Relaxed structures from a DFT study of Nb on W's site in free-standing monolayer 2H-WTe2

They can include metastable forms and reference structures, such as a clean host or a free molecule. Learned potentials proposed many of the starting structures, and made any amorphous part.

A slab (NbTe72W35, charge -1), relaxed in r2SCAN+rVV10:
108
Lattice="21.2283 0 0 -10.6142 18.3843 0 0 0 20" pbc="T T F"
Te 3.531 2.039 8.212
Te 7.075 2.041 8.205
Te 10.614 2.041 8.208
Te 14.153 2.041 8.206
Te 17.697 2.039 8.212
Te 0 2.08 8.175
Te -1.772 5.118 8.203
Te 1.771 5.118 8.203
Te 5.304 5.107 8.206
Te 8.844 5.106 8.206
Te 12.383 5.106 8.206
Te 15.923 5.107 8.206
Te -3.537 8.176 8.203
Te 0 8.176 8.205
Te 3.537 8.176 8.203
Te 7.074 8.172 8.207
Te 10.614 8.172 8.206
Te 14.153 8.171 8.206
Te -5.303 11.234 8.203
Te -1.768 11.236 8.204
Te 1.767 11.236 8.205
Te 5.302 11.234 8.204
Te 8.843 11.237 8.205
Te 12.384 11.237 8.204
Te -7.068 14.292 8.201
Te -3.534 14.297 8.204
Te 0 14.297 8.206
Te 3.534 14.297 8.205
Te 7.067 14.292 8.203
Te 10.614 14.307 8.213
Te -8.813 17.345 8.173
Te 8.812 17.345 8.174
Te -5.297 17.36 8.204
Te -1.766 17.36 8.203
Te 1.765 17.36 8.204
Te 5.296 17.36 8.204
Nb 0 0 10
W -1.766 3.084 10.001
W 1.765 3.084 10.001
W 5.307 3.064 10.002
W 8.843 3.064 10.003
W 12.384 3.064 10.003
W 15.92 3.064 10.002
W -3.54 6.139 10.002
W -0.001 6.138 10.002
W 3.538 6.139 10.003
W 7.075 6.128 10.003
W 10.614 6.128 10.003
W 14.152 6.128 10.003
W -5.304 9.194 10.003
W -1.77 9.196 10.003
W 1.769 9.197 10.004
W 5.303 9.194 10.003
W 8.844 9.194 10.003
W 12.384 9.194 10.002
W -7.069 12.251 10.002
W -3.534 12.255 10.003
W 0 12.256 10.004
W 3.534 12.255 10.004
W 7.068 12.25 10.003
W 10.614 12.255 10.001
W -8.825 15.315 10
W -5.299 15.314 10.002
W -1.767 15.319 10.004
W 1.766 15.319 10.004
W 5.299 15.315 10.003
W 8.826 15.315 10.001
W -7.063 18.372 10.001
W -3.528 18.381 10.003
W 0 18.379 10.004
W 3.527 18.381 10.003
W 7.062 18.372 10.001
Te 3.53 2.038 11.79
Te 7.074 2.041 11.8
Te 10.614 2.042 11.799
Te 14.154 2.042 11.8
Te 17.698 2.038 11.79
Te 0 2.079 11.826
Te -1.772 5.117 11.801
Te 1.77 5.117 11.801
Te 5.304 5.106 11.799
Te 8.844 5.107 11.8
Te 12.383 5.107 11.8
Te 15.923 5.106 11.799
Te -3.538 8.175 11.803
Te 0 8.175 11.801
Te 3.537 8.175 11.804
Te 7.075 8.172 11.8
Te 10.614 8.172 11.799
Te 14.153 8.172 11.799
Te -5.304 11.234 11.801
Te -1.768 11.236 11.803
Te 1.767 11.236 11.803
Te 5.303 11.234 11.803
Te 8.844 11.238 11.8
Te 12.383 11.238 11.799
Te -7.069 14.292 11.801
Te -3.535 14.297 11.802
Te 0 14.298 11.802
Te 3.535 14.297 11.803
Te 7.069 14.293 11.801
Te 10.614 14.309 11.788
Te -8.814 17.345 11.827
Te 8.814 17.345 11.827
Te -5.298 17.36 11.799
Te -1.767 17.361 11.804
Te 1.766 17.361 11.804
Te 5.298 17.36 11.801

A slab (NbTe72W35, charge -1), relaxed in HSE06:
108
Lattice="21.1208 0 0 -10.5604 18.2912 0 0 0 20" pbc="T T F"
Te 3.511 2.026 8.208
Te 7.037 2.03 8.191
Te 10.56 2.032 8.188
Te 14.084 2.032 8.19
Te 17.61 2.028 8.206
Te 0.001 2.064 8.179
Te -1.762 5.087 8.194
Te 1.76 5.086 8.193
Te 5.277 5.078 8.191
Te 8.8 5.08 8.187
Te 12.322 5.081 8.188
Te 15.844 5.08 8.192
Te -3.52 8.132 8.187
Te -0.001 8.13 8.187
Te 3.519 8.131 8.183
Te 7.04 8.13 8.187
Te 10.562 8.132 8.189
Te 14.082 8.131 8.191
Te -5.279 11.178 8.189
Te -1.761 11.178 8.184
Te 1.759 11.178 8.181
Te 5.278 11.177 8.182
Te 8.802 11.182 8.19
Te 12.322 11.183 8.194
Te -7.035 14.222 8.197
Te -3.521 14.226 8.189
Te -0.001 14.226 8.183
Te 3.519 14.226 8.183
Te 7.037 14.222 8.19
Te 10.562 14.238 8.209
Te -8.772 17.259 8.18
Te -5.275 17.273 8.198
Te -1.76 17.273 8.185
Te 1.758 17.274 8.183
Te 5.275 17.274 8.191
Te 8.773 17.26 8.177
Nb 0 -0.001 10.003
W 5.282 3.048 9.989
W 8.8 3.049 9.983
W 12.321 3.049 9.982
W 15.839 3.049 9.988
W -1.759 3.068 9.995
W 1.76 3.069 9.996
W -3.521 6.107 9.987
W 0 6.106 9.988
W 3.521 6.108 9.985
W 7.04 6.097 9.982
W 10.561 6.097 9.981
W 14.081 6.097 9.984
W -5.276 9.147 9.985
W -1.76 9.15 9.982
W 1.76 9.149 9.979
W 5.276 9.147 9.979
W 8.8 9.147 9.982
W 12.321 9.147 9.985
W -7.032 12.189 9.99
W -3.516 12.193 9.984
W 0 12.194 9.977
W 3.517 12.193 9.977
W 7.033 12.188 9.983
W 10.56 12.192 9.99
W -8.781 15.235 9.999
W -5.273 15.237 9.992
W -1.758 15.241 9.982
W 1.758 15.241 9.978
W 5.272 15.237 9.984
W 8.781 15.235 9.994
W -7.025 18.281 9.999
W -3.509 18.288 9.988
W 0 18.286 9.981
W 3.51 18.288 9.984
W 7.024 18.281 9.994
Te 3.517 2.031 11.782
Te 7.043 2.032 11.782
Te 10.561 2.031 11.775
Te 14.079 2.031 11.779
Te 17.604 2.03 11.78
Te 0 2.071 11.818
Te -1.762 5.094 11.787
Te 1.763 5.096 11.787
Te 5.28 5.084 11.779
Te 8.8 5.081 11.777
Te 12.32 5.081 11.777
Te 15.841 5.082 11.781
Te -3.518 8.135 11.782
Te 0.001 8.137 11.778
Te 3.519 8.136 11.778
Te 7.038 8.131 11.774
Te 10.559 8.129 11.777
Te 14.082 8.13 11.779
Te -5.274 11.176 11.783
Te -1.756 11.179 11.777
Te 1.759 11.18 11.773
Te 5.274 11.176 11.776
Te 8.797 11.177 11.78
Te 12.321 11.177 11.783
Te -7.03 14.217 11.791
Te -3.513 14.223 11.782
Te 0.002 14.224 11.774
Te 3.514 14.223 11.776
Te 7.029 14.217 11.784
Te 10.558 14.232 11.78
Te -8.768 17.256 11.823
Te -5.266 17.271 11.788
Te -1.754 17.271 11.781
Te 1.756 17.271 11.778
Te 5.266 17.269 11.783
Te 8.765 17.255 11.82

A slab (NbTe72W35, charge -2, net moment 1 μB), relaxed in r2SCAN+rVV10:
108
Lattice="21.2283 0 0 -10.6142 18.3843 0 0 0 20" pbc="T T F"
Te 3.531 2.04 8.212
Te 7.075 2.043 8.208
Te 10.615 2.044 8.21
Te 14.156 2.043 8.206
Te 17.7 2.04 8.215
Te 0.001 2.081 8.177
Te -1.77 5.119 8.203
Te 1.772 5.118 8.205
Te 5.306 5.108 8.208
Te 8.846 5.109 8.204
Te 12.385 5.109 8.207
Te 15.926 5.108 8.207
Te -3.536 8.176 8.204
Te 0.002 8.177 8.208
Te 3.539 8.177 8.201
Te 7.077 8.173 8.21
Te 10.615 8.173 8.206
Te 14.155 8.173 8.208
Te -5.302 11.235 8.203
Te -1.766 11.238 8.204
Te 1.769 11.238 8.206
Te 5.305 11.235 8.203
Te 8.846 11.24 8.206
Te 12.385 11.24 8.208
Te -7.068 14.295 8.202
Te -3.533 14.299 8.208
Te 0.001 14.3 8.206
Te 3.536 14.299 8.206
Te 7.07 14.294 8.205
Te 10.615 14.311 8.213
Te -8.813 17.347 8.177
Te 8.815 17.347 8.176
Te -5.297 17.362 8.204
Te -1.765 17.363 8.201
Te 1.768 17.363 8.204
Te 5.299 17.362 8.204
Nb 0 0.002 10
W 14.145 -0.002 10.001
W -1.763 3.087 10
W 1.768 3.084 10
W 5.305 3.065 10
W 8.844 3.069 10
W 12.388 3.066 10.001
W 15.924 3.065 10
W -3.535 6.139 10
W 0 6.136 10
W 3.539 6.142 10
W 7.079 6.127 10
W 10.614 6.13 10
W 14.154 6.129 10
W -5.302 9.197 10
W -1.77 9.199 10.001
W 1.775 9.197 10.001
W 5.302 9.197 10.001
W 8.849 9.197 10.001
W 12.383 9.195 10
W -7.065 12.255 10
W -3.534 12.253 10
W 0 12.258 10.001
W 3.538 12.256 10.001
W 7.069 12.252 10.001
W 10.614 12.261 10
W -8.825 15.316 10
W -5.302 15.319 10
W -1.763 15.325 10
W 1.767 15.322 10.001
W 5.301 15.319 10.001
W 8.829 15.317 10
W -7.06 18.375 10
W -3.527 18.38 10
W 0 18.38 10.001
W 7.063 18.373 10
Te 3.531 2.04 11.788
Te 7.075 2.043 11.792
Te 10.615 2.044 11.791
Te 14.156 2.043 11.795
Te 17.701 2.04 11.786
Te 0.001 2.081 11.823
Te -1.77 5.119 11.798
Te 1.772 5.118 11.796
Te 5.306 5.108 11.793
Te 8.846 5.109 11.797
Te 12.385 5.109 11.794
Te 15.926 5.108 11.794
Te -3.536 8.176 11.797
Te 0.001 8.177 11.794
Te 3.539 8.176 11.8
Te 7.077 8.173 11.791
Te 10.616 8.173 11.795
Te 14.155 8.174 11.792
Te -5.302 11.236 11.798
Te -1.767 11.238 11.797
Te 1.769 11.238 11.795
Te 5.305 11.235 11.798
Te 8.846 11.24 11.795
Te 12.385 11.24 11.792
Te -7.068 14.295 11.797
Te -3.534 14.299 11.792
Te 0.001 14.3 11.796
Te 3.536 14.299 11.795
Te 7.07 14.295 11.796
Te 10.615 14.311 11.786
Te -8.812 17.347 11.822
Te 8.815 17.347 11.824
Te -5.297 17.362 11.796
Te -1.765 17.363 11.8
Te 1.768 17.363 11.797
Te 5.299 17.362 11.797

A slab (NbTe72W35, charge +1, net moment 2 μB), relaxed in HSE06:
108
Lattice="21.1208 0 0 -10.5604 18.2912 0 0 0 20" pbc="T T F"
Te -8.763 17.253 8.146
Te 3.521 2.024 8.206
Te 7.044 2.033 8.2
Te 10.559 2.034 8.192
Te 14.078 2.028 8.197
Te 17.606 2.03 8.236
Te 0.003 2.071 8.197
Te -1.763 5.107 8.165
Te 1.76 5.096 8.2
Te 5.28 5.083 8.205
Te 8.8 5.08 8.198
Te 12.322 5.08 8.212
Te 15.844 5.085 8.197
Te -3.524 8.132 8.212
Te 0.003 8.132 8.208
Te 3.522 8.135 8.193
Te 7.04 8.129 8.201
Te 10.561 8.13 8.199
Te 14.079 8.13 8.193
Te -5.275 11.177 8.198
Te -1.758 11.18 8.193
Te 1.756 11.18 8.2
Te 5.277 11.173 8.193
Te 8.798 11.177 8.204
Te 12.322 11.173 8.2
Te -7.036 14.218 8.205
Te -3.517 14.225 8.202
Te -0.001 14.224 8.192
Te 3.519 14.223 8.208
Te 7.027 14.218 8.197
Te 10.568 14.229 8.205
Te -5.271 17.276 8.206
Te -1.756 17.271 8.197
Te 1.756 17.277 8.211
Te 5.257 17.265 8.163
Te 8.769 17.252 8.195
W 7.056 0.002 9.999
W 10.549 0.012 9.999
W 5.283 3.045 9.999
W 8.807 3.047 9.999
W 12.318 3.032 9.999
W -1.751 3.132 10
W 1.781 3.074 10
W 15.818 3.062 9.999
W -3.504 6.083 9.999
W -0.023 6.088 9.999
W 3.518 6.112 9.999
W 7.045 6.098 9.999
W 10.551 6.102 9.999
W 14.093 6.107 9.999
W 1.772 9.15 9.999
W 5.276 9.148 9.998
W 8.802 9.141 9.998
W 12.325 9.141 9.999
W 15.824 9.15 9.999
W -1.757 9.159 9.999
W -3.512 12.19 9.999
W -0.008 12.199 9.999
W 3.523 12.181 9.998
W 7.026 12.189 9.998
W 10.564 12.193 9.998
W 14.086 12.18 9.999
W -5.277 15.24 9.999
W -1.751 15.238 9.999
W 1.75 15.234 9.998
W 8.787 15.213 9.998
W -8.789 15.257 9.999
W 5.279 15.267 9.998
W 6.975 18.24 9.999
Nb -10.512 18.261 10.001
W -7.048 18.274 10
W 3.541 18.285 9.998
Te 3.521 2.025 11.793
Te 7.045 2.034 11.798
Te 10.559 2.034 11.805
Te 14.078 2.027 11.801
Te 17.606 2.028 11.763
Te 0.003 2.073 11.802
Te -1.763 5.108 11.834
Te 1.761 5.097 11.798
Te 5.28 5.083 11.793
Te 8.8 5.08 11.799
Te 12.322 5.08 11.786
Te 15.844 5.085 11.801
Te -3.524 8.132 11.786
Te 0.003 8.133 11.79
Te 3.523 8.135 11.804
Te 7.039 8.13 11.796
Te 10.561 8.13 11.799
Te 14.078 8.13 11.805
Te -5.275 11.177 11.8
Te -1.758 11.18 11.804
Te 1.756 11.181 11.796
Te 5.277 11.173 11.803
Te 8.798 11.177 11.792
Te 12.321 11.174 11.798
Te -7.037 14.217 11.793
Te -3.516 14.225 11.796
Te -0.001 14.224 11.805
Te 3.52 14.223 11.788
Te 7.028 14.218 11.798
Te 10.566 14.23 11.791
Te -5.27 17.276 11.792
Te -1.756 17.27 11.8
Te 1.756 17.277 11.786
Te 5.256 17.265 11.833
Te 8.766 17.25 11.804
Te -8.761 17.251 11.854

A slab (NbTe72W35, charge +1), relaxed in rev-vdW-DF2:
108
Lattice="21.2486 0 0 -10.6243 18.4018 0 0 0 20" pbc="T T F"
Te 8.824 17.362 8.143
Te 3.528 2.036 8.21
Te 7.083 2.042 8.182
Te 10.628 2.043 8.183
Te 14.161 2.044 8.179
Te 17.707 2.043 8.183
Te -0.002 2.082 8.161
Te -1.774 5.123 8.188
Te 1.774 5.131 8.159
Te 5.311 5.112 8.182
Te 8.851 5.11 8.188
Te 12.394 5.113 8.183
Te 15.937 5.11 8.19
Te -3.543 8.187 8.176
Te 0 8.181 8.188
Te 3.541 8.18 8.189
Te 7.083 8.182 8.183
Te 10.625 8.178 8.184
Te 14.165 8.178 8.184
Te -5.305 11.239 8.176
Te -1.769 11.245 8.182
Te 1.77 11.25 8.181
Te 5.308 11.244 8.183
Te 8.851 11.242 8.179
Te 12.395 11.248 8.19
Te -7.074 14.304 8.186
Te -3.539 14.31 8.189
Te 0.004 14.308 8.181
Te 3.534 14.307 8.175
Te 7.079 14.306 8.194
Te 10.624 14.315 8.185
Te -8.824 17.361 8.161
Te -5.293 17.372 8.158
Te -1.769 17.377 8.188
Te 1.768 17.375 8.181
Te 5.305 17.379 8.196
W 10.627 -0.001 10.001
W 14.151 0.005 10.002
W 17.718 0 10.001
W 1.751 3.124 9.999
W 5.319 3.071 10
W 8.856 3.058 10.001
W 12.397 3.07 10.001
W 15.93 3.055 10.001
W 19.469 3.075 10
W 0.016 6.128 10
W 3.535 6.125 10.001
W 7.076 6.14 10.001
W 10.623 6.133 10.002
W 14.164 6.134 10.001
W -3.543 6.156 10.001
W -5.311 9.201 10.001
W -1.776 9.202 10.001
W 1.77 9.213 10.002
W 5.313 9.202 10.002
W 8.856 9.202 10.002
W 12.395 9.2 10.002
W -7.064 12.256 10.001
W -3.542 12.261 10.001
W -0.001 12.266 10.002
W 3.539 12.27 10.002
W 7.081 12.253 10.002
W 10.611 12.269 10.001
W -8.847 15.324 10
W -1.76 15.327 10.001
W 1.772 15.332 10.002
W 5.29 15.32 10.002
W 8.856 15.344 10
W -5.31 15.351 10
W -7.042 18.355 9.999
W -3.551 18.398 10
Nb 10.606 18.393 9.999
Te 3.528 2.036 11.788
Te 7.082 2.042 11.819
Te 10.627 2.043 11.82
Te 14.161 2.044 11.824
Te 17.708 2.044 11.818
Te -0.002 2.081 11.837
Te -1.774 5.122 11.813
Te 1.774 5.129 11.841
Te 5.31 5.111 11.819
Te 8.85 5.109 11.814
Te 12.394 5.113 11.82
Te 15.938 5.11 11.812
Te -3.543 8.186 11.826
Te -0.001 8.18 11.813
Te 3.54 8.178 11.814
Te 7.083 8.181 11.82
Te 10.625 8.178 11.819
Te 14.166 8.178 11.819
Te -5.306 11.24 11.826
Te -1.77 11.245 11.82
Te 1.77 11.249 11.823
Te 5.308 11.244 11.822
Te 8.852 11.243 11.825
Te 12.395 11.249 11.812
Te -7.074 14.305 11.814
Te -3.54 14.311 11.812
Te 0.003 14.309 11.822
Te 3.534 14.307 11.829
Te 7.08 14.307 11.809
Te 10.625 14.316 11.816
Te -8.824 17.362 11.837
Te -5.294 17.373 11.841
Te -1.77 17.377 11.813
Te 1.767 17.376 11.822
Te 5.306 17.379 11.807
Te 8.826 17.364 11.857

A slab (NbTe72W35, net moment 1 μB), relaxed in rev-vdW-DF2:
108
Lattice="21.2486 0 0 -10.6243 18.4018 0 0 0 20" pbc="T T F"
Te 3.538 2.043 8.188
Te 7.085 2.044 8.182
Te 10.622 2.044 8.185
Te 14.165 2.043 8.183
Te 17.718 2.039 8.207
Te 0.001 2.081 8.161
Te -1.774 5.129 8.17
Te 1.773 5.123 8.187
Te 5.31 5.111 8.189
Te 8.854 5.112 8.184
Te 12.397 5.11 8.188
Te 15.938 5.112 8.183
Te -3.541 8.181 8.187
Te 0 8.182 8.187
Te 3.543 8.186 8.179
Te 7.083 8.18 8.186
Te 10.624 8.179 8.184
Te 14.165 8.181 8.185
Te -5.308 11.244 8.183
Te -1.77 11.248 8.182
Te 1.77 11.246 8.185
Te 5.307 11.242 8.179
Te 8.854 11.249 8.189
Te 12.397 11.245 8.182
Te -7.078 14.307 8.19
Te -3.536 14.309 8.179
Te -0.002 14.31 8.182
Te 3.539 14.311 8.187
Te 7.075 14.306 8.187
Te 10.625 14.318 8.189
Te -8.825 17.364 8.151
Te -5.305 17.378 8.19
Te -1.768 17.376 8.183
Te 1.768 17.377 8.187
Te 5.296 17.374 8.169
Te 8.823 17.362 8.161
W 7.094 0.002 10
W 10.623 -0.002 10
W -1.756 3.111 10
W 1.774 3.081 10
W 5.316 3.06 10
W 8.852 3.069 10
W 12.393 3.06 10
W 15.928 3.071 10
W -3.539 6.133 10
W -0.01 6.136 10
W 7.084 6.135 10
W 10.624 6.134 10
W 14.17 6.138 10
W 3.542 6.153 10
W -5.311 9.202 10
W -1.77 9.21 10
W 1.774 9.203 10
W 5.31 9.203 10
W 8.854 9.201 10
W 12.393 9.202 10
W -7.079 12.257 10
W -3.538 12.269 10
W 0 12.268 10
W 3.542 12.264 10
W 7.068 12.259 10
W 10.633 12.269 10
W -8.847 15.34 10
W -5.296 15.326 10
W -1.77 15.332 10
W 1.763 15.329 10
W 5.306 15.343 10
W 8.844 15.326 10
Nb -10.616 18.398 10
W -7.084 18.396 10
W 3.543 18.399 10
W 7.052 18.367 10
Te 3.537 2.043 11.812
Te 7.084 2.044 11.819
Te 10.622 2.043 11.816
Te 14.165 2.043 11.817
Te 17.718 2.039 11.793
Te 0.001 2.081 11.839
Te -1.774 5.129 11.831
Te 1.773 5.123 11.813
Te 5.31 5.111 11.811
Te 8.853 5.112 11.817
Te 12.397 5.11 11.812
Te 15.938 5.112 11.817
Te -3.541 8.181 11.814
Te 0 8.182 11.814
Te 3.543 8.186 11.822
Te 7.083 8.18 11.815
Te 10.624 8.179 11.817
Te 14.165 8.181 11.816
Te -5.308 11.244 11.817
Te -1.77 11.248 11.819
Te 1.77 11.246 11.816
Te 5.307 11.243 11.822
Te 8.854 11.249 11.811
Te 12.397 11.245 11.819
Te -7.078 14.307 11.81
Te -3.536 14.309 11.821
Te -0.002 14.31 11.819
Te 3.539 14.311 11.814
Te 7.075 14.306 11.813
Te 10.625 14.318 11.811
Te -8.825 17.364 11.849
Te -5.305 17.378 11.81
Te -1.768 17.376 11.818
Te 1.769 17.377 11.813
Te 5.296 17.374 11.831
Te 8.823 17.362 11.839

A slab (NbTe72W35, charge -1), relaxed in rev-vdW-DF2:
108
Lattice="21.2486 0 0 -10.6243 18.4018 0 0 0 20" pbc="T T F"
Te 3.533 2.04 8.196
Te 7.081 2.043 8.189
Te 10.624 2.042 8.192
Te 14.168 2.042 8.189
Te 17.715 2.04 8.196
Te 0 2.079 8.159
Te -1.773 5.122 8.186
Te 1.772 5.122 8.186
Te 5.309 5.111 8.19
Te 8.852 5.111 8.189
Te 12.396 5.111 8.189
Te 15.939 5.111 8.189
Te -3.54 8.183 8.186
Te 0 8.184 8.188
Te 3.54 8.183 8.186
Te 7.081 8.18 8.19
Te 10.624 8.18 8.19
Te 14.167 8.179 8.19
Te -5.307 11.245 8.187
Te -1.769 11.247 8.188
Te 1.769 11.247 8.188
Te 5.307 11.245 8.187
Te 8.852 11.249 8.188
Te 12.396 11.248 8.188
Te -7.074 14.306 8.185
Te -3.537 14.31 8.187
Te 0 14.311 8.189
Te 3.537 14.31 8.188
Te 7.074 14.306 8.186
Te 10.625 14.322 8.197
Te -8.824 17.363 8.157
Te -5.302 17.376 8.187
Te -1.767 17.376 8.186
Te 1.768 17.376 8.187
Te 5.302 17.376 8.187
Te 8.824 17.363 8.158
Nb 0 -0.001 10
W -1.765 3.086 10.001
W 1.765 3.086 10.001
W 5.312 3.066 10.002
W 8.852 3.066 10.003
W 12.397 3.066 10.003
W 15.937 3.066 10.002
W -3.542 6.145 10.002
W 0 6.143 10.002
W 3.541 6.145 10.003
W 7.082 6.134 10.003
W 10.624 6.133 10.003
W 14.167 6.134 10.003
W -5.308 9.203 10.003
W -1.771 9.205 10.003
W 1.771 9.205 10.004
W 5.308 9.203 10.003
W 8.852 9.203 10.003
W 12.396 9.203 10.002
W -7.075 12.263 10.002
W -3.537 12.267 10.003
W 0 12.267 10.004
W 3.538 12.266 10.004
W 7.075 12.262 10.003
W 10.624 12.267 10.001
W -8.833 15.332 10
W -5.304 15.329 10.002
W -1.768 15.333 10.004
W 1.768 15.333 10.004
W 5.304 15.33 10.003
W 8.834 15.332 10.001
W -7.071 18.388 10.001
W -3.531 18.398 10.003
W 0 18.396 10.004
W 3.532 18.397 10.003
W 7.07 18.387 10.001
Te 3.532 2.039 11.806
Te 7.08 2.043 11.817
Te 10.624 2.043 11.815
Te 14.168 2.043 11.816
Te 17.717 2.039 11.806
Te 0 2.078 11.841
Te -1.772 5.121 11.817
Te 1.772 5.121 11.817
Te 5.309 5.111 11.815
Te 8.852 5.111 11.817
Te 12.396 5.111 11.816
Te 15.939 5.111 11.816
Te -3.541 8.183 11.82
Te 0 8.183 11.818
Te 3.54 8.182 11.82
Te 7.082 8.179 11.816
Te 10.624 8.18 11.815
Te 14.167 8.179 11.815
Te -5.309 11.245 11.818
Te -1.77 11.246 11.819
Te 1.769 11.246 11.82
Te 5.309 11.245 11.82
Te 8.853 11.249 11.816
Te 12.396 11.249 11.815
Te -7.076 14.307 11.817
Te -3.538 14.311 11.818
Te 0 14.311 11.819
Te 3.539 14.311 11.819
Te 7.076 14.307 11.818
Te 10.625 14.323 11.804
Te -8.825 17.363 11.842
Te -5.304 17.376 11.816
Te -1.768 17.377 11.82
Te 1.768 17.377 11.821
Te 5.304 17.376 11.817
Te 8.825 17.363 11.843
